Relaxed point defects in GeMg11Se8S4 (R-3m)

Each is one defect in a periodic cell, named by the atoms that it adds and removes. Nearby atoms may have rearranged, and its site needn't be the most stable one. Unless it was free, the lattice is the bulk crystal's, which may come from another functional.

Se in place of one Mg atom (Ge3Mg32S12Se25, charge -4), relaxed in r2SCAN:
72
Lattice="-3.8057 -2.1972 -9.4621 7.6113 4.3944 -9.4621 0 -13.1832 0" pbc="T T T"
Mg 3.826 -6.565 -17.501
Mg 3.278 -0.041 -17.409
Se 1.903 -5.435 -15.881
Se 3.714 -2.172 -15.854
Se 3.832 -8.731 -15.821
Se 2.275 -11.671 -15.458
Ge 3.847 -6.555 -14.264
Mg 0.058 -6.513 -14.226
Mg 5.695 -9.888 -14.103
Mg 1.871 -3.299 -14.122
Mg 3.837 -0.006 -14.082
Mg 1.883 -9.717 -13.998
Se 5.716 -1.208 -12.675
Se 5.741 -7.691 -12.565
Se -0.005 -10.906 -12.527
Se 1.893 -7.621 -12.527
Se 0.015 -4.446 -12.471
Se 3.825 -4.322 -12.521
Se 1.989 -1.147 -12.516
Se 3.861 -10.94 -12.348
Mg 0 -0.007 -11.233
Mg 3.839 -6.493 -10.999
Mg -1.826 -9.957 -10.934
Mg 0.051 -6.582 -10.895
Mg -1.976 -3.321 -10.884
Mg 1.902 -3.224 -10.895
Mg 5.763 -3.234 -10.904
Mg 1.9 -9.923 -10.785
Mg 3.805 0.041 -10.8
Mg 5.496 3.093 -10.503
S 6.185 0.683 -9.963
S 1.618 -12.229 -9.585
S -3.641 -8.908 -9.556
S 0.017 -8.773 -9.453
S 3.737 -8.448 -9.548
S -1.806 -5.543 -9.5
S 1.931 -5.4 -9.457
S 5.725 -5.44 -9.459
S -1.964 -12.15 -9.443
S -0.065 -2.243 -9.441
S 3.835 -2.16 -9.422
S 7.516 4.322 -9.388
Mg -1.98 -7.65 -8.053
Se 4.469 1.898 -8.053
Mg 0.004 -11.047 -8.036
Mg 1.92 -7.668 -8.009
Mg -0.024 -4.403 -8.042
Mg 3.829 -4.383 -7.994
Mg -1.903 -1.102 -7.967
Mg 1.838 -1.047 -7.983
Mg 5.396 -0.609 -7.962
Mg 5.628 -7.708 -7.929
Se -1.891 -9.826 -6.411
Se 1.682 -9.787 -6.368
Se -0.025 -6.63 -6.439
Se 1.901 -3.337 -6.437
Se -0.039 -13.17 -6.336
Se 3.8 -6.561 -6.336
Se -1.93 -3.286 -6.347
Se 3.6 -0.415 -6.085
Ge 3.883 2.208 -5.697
Ge -0.004 -4.386 -4.85
Mg -1.893 -7.701 -4.759
Mg 0.014 -10.984 -4.681
Mg 1.909 -7.762 -4.716
Mg 1.779 -1.167 -4.595
Se 2.07 -5.566 -3.201
Se -0.011 -8.796 -3.095
Se -0.006 -2.19 -3.119
Se 1.812 -12.135 -3.001
Mg 0.312 -4.593 -1.72
Mg -0.021 -11.042 -1.453

Se in place of one Mg atom (Ge3Mg32S12Se25, charge +1, atomic moments summing to 0.7 μB), loosely relaxed in r2SCAN:
72
Lattice="-3.8057 -2.1972 -9.4621 7.6113 4.3944 -9.4621 0 -13.1832 0" pbc="T T T"
S 3.836 -4.384 -18.832
Mg 3.756 0.034 -17.472
Mg 3.815 -6.587 -17.403
Se 1.776 -11.989 -16.027
Se 3.793 -8.821 -15.855
Se 1.871 -5.468 -15.835
Se 3.805 -2.174 -15.734
Mg 1.867 -9.894 -14.249
Mg 0.002 -6.589 -14.192
Ge 3.804 -6.597 -14.189
Mg 1.886 -3.334 -14.176
Se 3.807 -0.004 -14.189
Se -0.004 -10.947 -12.554
Se 1.863 -7.734 -12.557
Se 0.008 -4.389 -12.554
Se 1.971 -1.109 -12.573
Se 3.806 2.163 -12.644
Se 5.74 -7.725 -12.543
Se 3.819 -4.373 -12.523
Se 5.837 -1.207 -12.35
Mg -0.028 -13.141 -10.956
Mg 3.796 -6.607 -10.975
Mg -1.916 -9.886 -10.92
Mg 1.844 -9.891 -10.927
Mg 0.011 -6.586 -10.922
Mg 1.927 -3.362 -10.898
Mg 5.735 -3.359 -10.862
Mg -1.888 -3.3 -10.923
Mg 3.856 -0.047 -10.906
Mg 5.756 3.297 -10.905
S -3.786 -15.367 -9.47
S -1.905 -12.071 -9.46
S 0 -8.794 -9.458
S 3.775 -8.81 -9.546
S 1.905 -5.519 -9.454
S 5.709 -5.499 -9.458
S 0 -2.203 -9.457
S 1.898 1.079 -9.493
S 5.708 1.093 -9.457
S -1.897 -5.485 -9.422
S 3.786 -2.222 -9.445
Mg 5.682 -7.638 -8.053
Mg -1.927 -14.226 -8.018
Mg -0.011 -11.002 -7.993
Mg 3.746 -10.996 -8.045
Mg -1.845 -7.698 -7.988
Mg 1.916 -7.704 -7.995
Mg 0.029 -4.448 -7.961
Mg 3.796 -4.401 -7.979
Mg 1.888 -1.106 -7.992
Mg 5.661 -1.111 -8.01
Se -1.863 -9.856 -6.358
Se 1.854 -9.884 -6.382
Se 0.005 -6.641 -6.362
Se 3.793 -6.579 -6.365
Se 1.903 -3.288 -6.37
Se -0.008 -0.016 -6.361
Se 3.799 -0.032 -6.39
Se -1.971 -3.297 -6.341
Ge 3.786 -10.957 -4.806
Mg -1.885 -14.253 -4.74
Mg -0.001 -11 -4.722
Mg -1.866 -7.694 -4.667
Mg 1.903 -7.696 -4.727
Mg 1.903 -1.104 -4.726
Ge 0.02 -4.434 -4.647
Se 0.012 -8.812 -3.089
Se 1.951 -5.508 -3.071
Se 0.007 -2.177 -3.063
Se 1.904 1.08 -3.083
Mg 0.01 -10.991 -1.474
Mg 0.059 -4.395 -1.408

Se in place of one Mg atom (Ge3Mg32S12Se25, charge -1, atomic moments summing to 0.7 μB), relaxed in r2SCAN:
72
Lattice="-3.8057 -2.1972 -9.4621 7.6113 4.3944 -9.4621 0 -13.1832 0" pbc="T T T"
S 3.816 2.199 -18.885
Mg 3.839 -0.047 -17.469
Mg 3.775 -6.567 -17.441
Se 3.784 -8.81 -15.844
Se 1.883 -5.417 -15.829
Se 3.834 -2.192 -15.773
Se 1.954 1.123 -15.794
Mg 1.943 -9.883 -14.18
Mg 0.037 -6.571 -14.169
Ge 3.821 -6.585 -14.169
Mg 3.831 0.029 -14.174
Mg 1.918 -3.275 -14.134
Se 1.897 -7.644 -12.553
Se 3.917 2.261 -12.643
Se 0.059 -10.912 -12.538
Se 5.753 -7.663 -12.522
Se 0.033 -4.405 -12.529
Se 3.83 -4.319 -12.524
Se 1.998 -1.087 -12.541
Se 5.742 -1.128 -12.548
Mg -0.051 -0.03 -11.318
Mg 2.019 -9.708 -10.963
Mg -1.858 -9.925 -10.886
Mg 0.057 -6.568 -10.883
Mg 3.861 -6.475 -10.935
Mg -1.894 -3.326 -10.885
Mg 5.758 -3.26 -10.882
Mg 1.897 -3.239 -10.887
Mg 4.024 0.042 -10.945
Mg 5.724 3.301 -10.847
S 3.931 -8.489 -9.541
S 6.034 1.046 -9.54
S -2.066 -12.079 -9.429
S -3.746 -8.788 -9.435
S 0.066 -8.817 -9.419
S -1.803 -5.553 -9.434
S 1.939 -5.449 -9.435
S 5.71 -5.382 -9.436
S -0.075 -2.35 -9.427
S 3.819 -2.123 -9.424
Se 2.938 -11.455 -9.336
S 1.082 0.595 -9.238
Mg -1.875 -7.678 -7.984
Mg 2.04 -7.716 -8.016
Mg 5.688 -7.643 -8.009
Mg 0.008 -4.442 -7.976
Mg 3.834 -4.383 -7.984
Mg -1.88 -1.092 -7.991
Mg 5.764 -0.977 -8.016
Mg -0.165 -10.987 -7.907
Mg 1.839 -1.268 -7.898
Se 0.06 -6.654 -6.366
Se -1.93 -3.31 -6.38
Se 1.841 -9.858 -6.265
Se -1.881 -9.84 -6.348
Se 3.828 -6.574 -6.311
Se 1.959 -3.315 -6.344
Se 3.804 -0.069 -6.274
Se -0.052 -0.035 -6.208
Ge 3.817 2.2 -5.282
Mg -0.017 -10.976 -4.65
Mg -1.865 -7.672 -4.707
Mg 1.929 -7.691 -4.67
Ge 0.007 -4.394 -4.698
Mg -1.877 -1.088 -4.702
Mg 1.908 -1.125 -4.65
Se 0.006 -8.759 -3.066
Se 1.982 -5.515 -3.06
Se 0.047 -2.177 -3.058
Se 1.834 1.054 -3.087
Mg 0.132 -4.412 -1.47
Mg -0.018 -10.97 -1.425

Se in place of one Mg atom (Ge3Mg32S12Se25, charge -3, atomic moments summing to 0.6 μB), loosely relaxed in r2SCAN:
72
Lattice="-3.8057 -2.1972 -9.4621 7.6113 4.3944 -9.4621 0 -13.1832 0" pbc="T T T"
S 3.78 2.179 -18.889
Mg 3.844 -0.03 -17.451
Mg 3.761 -6.557 -17.428
Se 3.805 -8.805 -15.841
Se 1.89 -5.432 -15.835
Se 3.848 -2.203 -15.765
Se 1.966 1.132 -15.85
Mg 1.945 -9.905 -14.19
Mg 0.047 -6.569 -14.174
Ge 3.848 -6.604 -14.161
Mg 1.896 -3.268 -14.151
Mg 3.814 0.041 -14.19
Se 3.904 2.251 -12.678
Se 0.051 -10.829 -12.505
Se 1.908 -7.66 -12.539
Se 5.746 -7.673 -12.523
Se 0.033 -4.412 -12.537
Se 3.834 -4.311 -12.536
Se 2.067 -1.138 -12.505
Se 5.739 -1.114 -12.539
Mg -0.003 -0.005 -11.48
Mg 3.852 -6.416 -10.957
Mg -1.857 -9.933 -10.866
Mg 2.007 -9.788 -10.89
Mg 0.071 -6.578 -10.883
Mg -1.924 -3.337 -10.87
Mg 1.889 -3.238 -10.866
Mg 5.759 -3.246 -10.883
Mg 3.944 0.038 -10.887
Mg 5.504 3.175 -10.653
S 3.903 -8.34 -9.526
S 6.147 0.954 -9.526
S -2.161 -12.043 -9.408
S -3.736 -8.799 -9.437
S 0.048 -8.781 -9.421
S -1.789 -5.574 -9.438
S 1.931 -5.432 -9.437
S 5.7 -5.36 -9.439
S -0.091 -2.448 -9.408
S 3.839 -2.165 -9.421
S 0.944 0.538 -9.372
Se 3.171 1.831 -9.291
Mg -1.818 -1.053 -8.053
Mg -0.065 -10.998 -7.954
Mg -1.872 -7.688 -7.986
Mg 2.01 -7.723 -7.996
Mg 5.705 -7.647 -7.989
Mg 0.01 -4.457 -7.965
Mg 3.826 -4.375 -7.986
Mg 1.863 -1.158 -7.952
Mg 5.737 -0.995 -7.996
Se -1.87 -9.849 -6.364
Se 0.049 -6.639 -6.373
Se -1.915 -3.294 -6.378
Se 1.955 -3.292 -6.364
Se 1.821 -9.847 -6.312
Se 3.825 -6.557 -6.303
Se 3.802 -0.097 -6.312
Se -0.038 -0.026 -6.209
Ge 3.808 2.194 -5.206
Mg -0.001 -10.967 -4.668
Mg -1.856 -7.666 -4.712
Mg 1.926 -7.714 -4.689
Ge 0.012 -4.354 -4.696
Mg -1.865 -1.08 -4.686
Mg 1.921 -1.114 -4.668
Se 0.004 -8.756 -3.074
Se 1.992 -5.515 -3.073
Se 0.036 -2.178 -3.06
Se 1.787 1.027 -3.019
Mg 0.177 -4.446 -1.494
Mg -0.042 -10.989 -1.408

Mg in place of one S atom (Ge3Mg34S11Se24, charge +2), loosely relaxed in r2SCAN:
72
Lattice="-3.8057 -2.1972 -9.4621 7.6113 4.3944 -9.4621 0 -13.1832 0" pbc="T T T"
Mg 3.8 -0.026 -17.476
Mg 3.823 -6.574 -17.409
Se 3.808 -8.849 -15.896
Se 1.902 1.098 -15.853
Se 1.921 -5.494 -15.8
Se 3.804 -2.2 -15.835
Mg 1.863 -9.871 -14.226
Mg 0.017 -6.64 -14.207
Ge 3.784 -6.575 -14.227
Mg 1.95 -3.278 -14.202
Mg 5.675 -3.257 -14.207
Mg 3.8 -0.042 -14.226
Mg 5.691 3.286 -14.192
Se 0.099 -4.455 -12.657
Se 3.7 2.137 -12.682
Se 3.842 -4.376 -12.553
Se -0.025 -10.95 -12.538
Se 1.892 -7.737 -12.534
Se 1.922 -1.138 -12.537
Se 5.663 -1.085 -12.534
Se 5.784 -7.74 -12.342
Mg -1.423 -3.567 -10.953
Mg 0.014 0.008 -10.953
Mg 5.226 3.017 -10.963
Mg 1.822 -9.9 -10.924
Mg -1.878 -9.81 -10.931
Mg 0.05 -6.645 -10.929
Mg 3.791 -6.589 -10.937
Mg 1.983 -3.313 -10.931
Mg 5.687 -3.226 -10.929
Mg 3.755 -0.063 -10.925
S -3.803 -8.784 -9.462
S 1.909 -5.493 -9.462
S 1.884 1.087 -9.458
S -1.889 -12.047 -9.439
S -0.007 -8.772 -9.425
S 3.762 -8.822 -9.436
S -1.865 -5.513 -9.448
S 5.711 -5.449 -9.447
S 0.04 -2.204 -9.439
S 3.816 -2.211 -9.425
S 5.658 1.077 -9.435
Mg 0.01 -10.983 -7.965
Mg -1.903 -7.694 -7.988
Mg 1.891 -7.682 -7.987
Mg 5.683 -7.682 -8.015
Mg 3.802 -4.393 -7.988
Mg -1.845 -1.066 -7.97
Mg 1.911 -1.092 -7.964
Mg 5.71 -1.113 -7.986
Mg 0.023 -4.388 -7.947
Mg 3.753 2.168 -7.948
Se -1.869 -9.862 -6.363
Se 1.865 -9.869 -6.352
Se 3.802 -6.591 -6.373
Se -1.953 -3.264 -6.434
Se 1.942 -3.28 -6.363
Se 3.803 -0.041 -6.352
Se 0.009 -6.576 -6.337
Se 0.004 0.003 -6.281
Ge 0.004 -4.422 -4.764
Ge 3.832 2.213 -4.78
Mg -0.002 -10.98 -4.707
Mg 1.942 -7.658 -4.74
Mg 1.908 -1.104 -4.707
Se -0.003 -8.673 -3.195
Se 1.937 -5.471 -3.09
Se -0.004 -2.108 -2.88
Se 1.818 1.049 -2.88
Mg 0.004 -10.435 -1.491
Mg -0.006 -4.409 -1.475
Mg -0.009 -0.005 -1.196

Mg in place of one S atom (Ge3Mg34S11Se24, charge +4), relaxed in r2SCAN:
72
Lattice="-3.8057 -2.1972 -9.4621 7.6113 4.3944 -9.4621 0 -13.1832 0" pbc="T T T"
Mg 3.718 -0.052 -17.585
Mg 3.783 -6.551 -17.489
Se 1.93 -12.051 -15.889
Se 3.678 -8.763 -15.882
Se 1.865 -5.44 -15.888
Se 3.85 -2.181 -15.876
Mg 1.84 -9.842 -14.251
Ge 3.766 -6.539 -14.255
Mg 3.765 -0.008 -14.257
Mg 1.992 -3.283 -14.248
Mg 5.383 -9.649 -14.122
Se 5.69 -1.177 -12.654
Se 3.75 -11.002 -12.633
Se 0.005 -10.848 -12.604
Se 1.849 -7.661 -12.595
Se 5.727 -7.655 -12.564
Se 3.878 -4.39 -12.631
Se 0.009 -4.346 -12.551
Se 1.934 -1.138 -12.5
Mg 0.039 -12.933 -11.145
Mg -2.142 -3.411 -11.082
Mg 2.133 -3.404 -11.09
Mg -1.926 -9.909 -10.967
Mg 5.648 -9.861 -10.978
Mg 1.901 -9.822 -10.991
Mg 0.034 -6.55 -10.96
Mg 3.798 -6.604 -11.011
Mg 5.775 -3.351 -10.988
Mg 3.778 0.032 -10.967
S 3.844 -2.176 -9.572
S -1.852 -12.146 -9.487
S -0.013 -8.756 -9.517
S 3.784 -8.791 -9.526
S 7.577 -8.797 -9.535
S -1.885 -5.476 -9.547
S 5.727 -5.5 -9.523
S 1.881 -5.441 -9.521
S 1.867 1.059 -9.494
S 5.687 1.089 -9.548
Mg -0.002 -10.955 -8.083
Mg 3.823 -10.938 -8.056
Mg -1.953 -7.757 -8.063
Mg 1.954 -7.736 -8.057
Mg 5.632 -7.682 -8.06
Mg 3.904 -4.438 -8.118
Mg 5.782 -1.104 -8.063
Mg -2.218 -14.14 -7.981
Mg 2.232 -0.935 -7.969
Mg 0.002 -4.721 -7.917
Se -2.01 -3.252 -6.714
Se 2.044 -3.236 -6.698
Se -1.868 -9.935 -6.457
Se 1.885 -9.934 -6.427
Se 0.004 -6.771 -6.376
Se 3.764 -6.575 -6.418
Se 0.035 -0.046 -6.366
Se 3.959 0.058 -6.402
Mg 0.015 -2.47 -5.639
Ge 3.868 -10.894 -4.832
Mg -1.918 -7.816 -4.814
Mg 1.946 -7.787 -4.8
Mg 3.837 -4.373 -4.803
Mg 0.005 -10.973 -4.731
Mg 2.243 -0.786 -4.665
Ge -0.006 -4.867 -4.6
Se 0.033 -8.807 -3.16
Se 1.913 -5.531 -3.183
Se -0.111 -2.177 -3.15
Se 1.938 1.094 -2.944
Mg -0.005 -10.976 -1.496
Mg -0.02 -4.392 -1.49
S 0.009 -6.594 -0.083

Mg in place of one S atom (Ge3Mg34S11Se24, charge -2, atomic moments summing to 0.7 μB), loosely relaxed in r2SCAN:
72
Lattice="-3.8057 -2.1972 -9.4621 7.6113 4.3944 -9.4621 0 -13.1832 0" pbc="T T T"
Mg 3.715 0.104 -17.584
Mg 3.799 -6.579 -17.394
Se 3.806 -8.827 -15.85
Se 1.855 -5.468 -15.879
Se 3.801 -2.178 -15.852
Se 1.906 1.101 -15.87
Mg 1.883 -9.902 -14.246
Ge 3.913 -6.709 -14.172
Mg 0.021 -6.62 -14.216
Mg 1.955 -3.323 -14.217
Mg 5.695 -3.263 -14.216
Mg 3.784 -0.009 -14.247
Se -0.017 -10.942 -12.559
Se 0.057 -4.415 -12.605
Se 1.934 -1.135 -12.559
Se 3.772 2.177 -12.604
Se 1.881 -7.727 -12.548
Se 5.747 -7.715 -12.489
Se 3.833 -4.34 -12.528
Se 5.665 -1.1 -12.548
Mg 1.835 -9.894 -10.934
Mg -1.867 -9.817 -10.923
Mg 0.029 -6.628 -10.92
Mg 3.822 -6.596 -10.941
Mg -1.565 -3.408 -10.876
Mg 1.98 -3.3 -10.923
Mg 5.691 -3.253 -10.92
Mg 3.766 -0.057 -10.934
Mg -0.006 -0.004 -10.933
Mg 5.41 3.121 -10.816
S -0.002 -8.783 -9.458
S 3.609 -8.796 -9.453
S -1.836 -5.575 -9.46
S 1.91 -5.497 -9.471
S 5.671 -5.394 -9.459
S 3.808 -2.202 -9.458
S 5.604 0.93 -9.453
S 1.893 1.093 -9.457
S -1.821 -11.909 -9.449
S 0.19 -2.214 -9.449
Mg -1.98 -14.324 -8.144
Mg 5.755 -7.819 -8.12
Mg 0.015 -10.955 -7.976
Mg -1.889 -7.7 -8.011
Mg 1.852 -7.692 -7.998
Mg 3.804 -4.378 -8.011
Mg 1.936 -1.101 -7.976
Mg 5.681 -1.142 -7.998
Mg 0.007 -4.406 -7.933
Mg 3.785 2.185 -7.926
Se -1.869 -9.856 -6.374
Se 1.85 -9.88 -6.354
Se -0.002 -6.646 -6.417
Se 3.82 -6.605 -6.39
Se -1.936 -3.277 -6.39
Se 1.947 -3.282 -6.374
Se -0.012 -0.006 -6.358
Se 3.786 -0.05 -6.354
Mg 1.905 -7.632 -4.754
Mg -0.001 -11.009 -4.699
Ge -0.047 -4.244 -4.711
Mg -1.894 -1.094 -4.735
Mg 1.884 -1.088 -4.7
Ge 3.758 2.169 -4.699
Se 0.011 -8.73 -3.142
Se 1.964 -5.496 -3.066
Se -0.002 -2.154 -3.029
Se 1.885 1.088 -3.014
Mg 0.004 -4.379 -1.48
Mg 0.074 -10.638 -1.411
Mg -0.002 -0.001 -0.559
S 0 -6.584 -0.008

Mg in place of one S atom (Ge3Mg34S11Se24, charge -4), loosely relaxed in r2SCAN:
72
Lattice="-3.8057 -2.1972 -9.4621 7.6113 4.3944 -9.4621 0 -13.1832 0" pbc="T T T"
S 3.806 -4.402 -18.899
Mg 3.809 0.468 -17.938
Mg 3.772 -6.56 -17.335
Se 1.976 1.14 -16.001
Se 3.801 -8.816 -15.864
Se 1.809 -5.445 -15.863
Se 3.8 -2.246 -15.779
Mg 1.862 -9.918 -14.339
Mg 3.76 -0.02 -14.338
Ge 3.9 -6.773 -14.19
Mg 1.968 -3.342 -14.175
Mg 5.668 -3.29 -14.175
Ge 0.002 0.001 -14.173
Se 5.695 -7.702 -12.567
Se 0.046 -4.422 -12.56
Se 3.748 2.164 -12.636
Se -0.007 -10.947 -12.535
Se 1.867 -7.727 -12.535
Se 3.818 -4.331 -12.458
Se 1.934 -1.124 -12.535
Se 5.658 -1.112 -12.535
Mg 1.838 -9.892 -10.939
Mg -1.844 -9.838 -10.886
Mg 0.042 -6.678 -10.879
Mg 3.82 -6.587 -10.94
Mg 1.975 -3.269 -10.886
Mg 5.654 -3.217 -10.88
Mg 3.77 -0.054 -10.938
Mg -0.012 -0.007 -10.921
Mg 5.35 3.088 -10.794
Mg -1.525 -3.514 -10.705
S 3.61 -8.779 -9.463
S 5.619 0.924 -9.462
S -1.799 -11.909 -9.392
S 0.024 -8.828 -9.423
S -1.798 -5.686 -9.421
S 1.896 -5.489 -9.437
S 5.594 -5.306 -9.421
S 0.204 -2.195 -9.392
S 3.783 -2.157 -9.423
S 1.914 1.105 -9.442
Mg 6.114 -7.922 -8.476
Mg -2.275 -1.313 -8.429
Mg -1.89 -7.741 -7.962
Mg 1.879 -7.703 -7.961
Mg 3.768 -4.357 -7.963
Mg 5.685 -1.112 -7.961
Mg 0.034 -10.983 -7.919
Mg 0.01 -4.44 -7.873
Mg 1.923 -1.071 -7.919
Mg 3.82 2.205 -7.884
Se -0.006 -6.698 -6.401
Se -1.928 -3.286 -6.401
Se -1.864 -9.866 -6.338
Se 1.871 -9.868 -6.336
Se 3.76 -6.572 -6.317
Se 1.94 -3.273 -6.338
Se 0.046 0.027 -6.282
Se 3.807 -0.037 -6.336
Mg -1.892 -1.092 -4.805
Mg 1.895 -7.61 -4.713
Mg 3.791 -4.432 -4.713
Ge -0.11 -4.223 -4.728
Mg 0.046 -11.014 -4.637
Mg 1.902 -1.045 -4.637
Se 0 -8.735 -3.098
Se -0.017 -2.204 -3.105
Se 1.964 -5.513 -2.995
Se 1.908 1.102 -2.992
Mg 0.011 -4.385 -1.478
Mg 0 -10.549 -1.243
Mg 0.02 0.011 -1.184

Mg in place of one S atom (Ge3Mg34S11Se24, charge +3, atomic moments summing to 0.2 μB), relaxed in r2SCAN:
72
Lattice="-3.8057 -2.1972 -9.4621 7.6113 4.3944 -9.4621 0 -13.1832 0" pbc="T T T"
Mg 3.724 -0.043 -17.583
Mg 3.796 -6.562 -17.495
Se 1.923 -12.056 -15.899
Se 3.721 -8.779 -15.913
Se 1.872 -5.45 -15.9
Se 3.834 -2.19 -15.882
Mg 1.851 -9.858 -14.255
Ge 3.765 -6.534 -14.257
Mg 1.965 -3.281 -14.253
Mg 3.77 -0.004 -14.264
Mg 5.393 -9.648 -14.134
Se 3.768 -10.995 -12.627
Se 0.008 -10.911 -12.591
Se 1.846 -7.679 -12.598
Se 5.725 -7.651 -12.561
Se 0.017 -4.367 -12.576
Se 3.827 -4.367 -12.608
Se 5.693 -1.168 -12.644
Se 1.945 -1.119 -12.548
Mg 0.034 -13.056 -11.057
Mg -1.922 -9.924 -10.969
Mg 5.676 -9.857 -10.979
Mg 1.901 -9.845 -10.988
Mg 0.036 -6.555 -10.958
Mg 3.789 -6.594 -11.014
Mg -1.994 -3.327 -10.996
Mg 2.005 -3.335 -11.022
Mg 5.754 -3.347 -10.989
Mg 3.776 0.035 -10.966
S 3.845 -2.178 -9.575
S 5.694 1.094 -9.555
S -1.872 -12.113 -9.491
S -0.014 -8.755 -9.522
S 3.79 -8.788 -9.527
S -1.89 -5.489 -9.538
S 1.898 -5.47 -9.518
S 5.723 -5.498 -9.525
S 1.88 1.087 -9.498
Mg -0.003 -10.947 -8.087
Mg -1.953 -7.737 -8.068
Mg 1.952 -7.721 -8.061
Mg 5.655 -7.688 -8.062
Mg 3.895 -4.435 -8.12
Mg 5.757 -1.103 -8.067
Mg -2.096 -14.202 -8.035
Mg 3.813 -10.951 -8.046
Mg 0.005 -4.6 -7.998
Mg 2.108 -1.007 -8.039
Se -2.041 -3.272 -6.626
Se 2.06 -3.259 -6.637
Se -1.868 -9.917 -6.454
Se 1.875 -9.921 -6.438
Se 0 -6.713 -6.397
Se 3.779 -6.585 -6.415
Se 0.023 -0.045 -6.361
Se 3.898 0.023 -6.443
Mg 0.014 -2.469 -5.618
Ge 3.864 -10.919 -4.808
Mg -1.935 -7.804 -4.809
Mg 1.949 -7.791 -4.801
Mg 3.839 -4.384 -4.805
Mg 0.003 -10.967 -4.737
Mg 2.225 -0.816 -4.66
Ge 0.004 -4.866 -4.603
Se 0.019 -8.8 -3.167
Se 1.923 -5.548 -3.174
Se -0.032 -2.137 -3.119
Se 1.918 -12.06 -3
Mg -0.005 -10.973 -1.494
Mg -0.006 -4.373 -1.495
S -0.024 -13.185 -0.069
S 0.006 -6.593 -0.085

Mg in place of one S atom (Ge3Mg34S11Se24, charge +1, atomic moments summing to 0.3 μB), loosely relaxed in r2SCAN:
72
Lattice="-3.8057 -2.1972 -9.4621 7.6113 4.3944 -9.4621 0 -13.1832 0" pbc="T T T"
Mg 3.732 0.026 -17.516
Mg 3.83 -6.586 -17.413
Se 3.81 -8.856 -15.903
Se 1.904 1.099 -15.879
Se 1.921 -5.503 -15.803
Se 3.803 -2.189 -15.843
Mg 1.877 -9.889 -14.24
Mg 0.016 -6.64 -14.208
Ge 3.812 -6.596 -14.217
Mg 1.953 -3.284 -14.204
Mg 5.675 -3.257 -14.208
Mg 3.792 -0.021 -14.24
Mg 5.709 3.296 -14.188
Se 3.733 2.156 -12.656
Se 0.095 -4.444 -12.64
Se 3.842 -4.38 -12.552
Se -0.019 -10.94 -12.543
Se 1.886 -7.732 -12.543
Se 1.934 -1.138 -12.543
Se 5.663 -1.092 -12.542
Se 5.815 -7.731 -12.351
Mg 1.821 -9.889 -10.922
Mg -1.874 -9.805 -10.923
Mg 0.038 -6.621 -10.927
Mg 3.806 -6.609 -10.938
Mg -1.443 -3.472 -10.949
Mg 1.988 -3.312 -10.923
Mg 5.701 -3.248 -10.927
Mg 3.763 -0.07 -10.922
Mg 0.031 0.017 -10.941
Mg 5.245 3.029 -10.868
S -1.877 -5.481 -9.453
S 1.908 -5.495 -9.465
S 5.732 -5.477 -9.452
S 1.892 1.092 -9.453
S -1.848 -11.994 -9.449
S -0.023 -8.752 -9.426
S 3.669 -8.811 -9.434
S 0.107 -2.195 -9.448
S 3.826 -2.236 -9.427
S 5.622 0.992 -9.434
Mg 5.694 -7.768 -8.054
Mg -1.909 -1.102 -8.077
Mg 0.012 -10.972 -7.965
Mg -1.916 -7.673 -7.998
Mg 1.871 -7.676 -7.985
Mg 0.017 -4.377 -7.952
Mg 3.814 -4.414 -7.998
Mg 1.921 -1.095 -7.965
Mg 5.705 -1.133 -7.985
Mg 3.753 2.167 -7.915
Se -1.871 -9.851 -6.366
Se 3.811 -6.599 -6.381
Se -1.958 -3.259 -6.441
Se 1.949 -3.286 -6.366
Se 1.847 -9.868 -6.347
Se 0 -6.571 -6.341
Se 3.795 -0.058 -6.347
Se -0.009 -0.006 -6.315
Ge -0.001 -4.388 -4.754
Mg -0.007 -10.993 -4.711
Mg 1.938 -7.652 -4.742
Mg 1.893 -1.101 -4.711
Ge 3.771 2.177 -4.712
Se 0.005 -8.683 -3.178
Se 1.934 -5.469 -3.089
Se 1.879 1.085 -2.972
Se 0.018 -2.085 -2.888
Mg 0.077 -10.5 -1.488
Mg -0.015 -4.386 -1.476
Mg -0.063 -0.036 -1.009
S 0.001 -6.587 -0.003
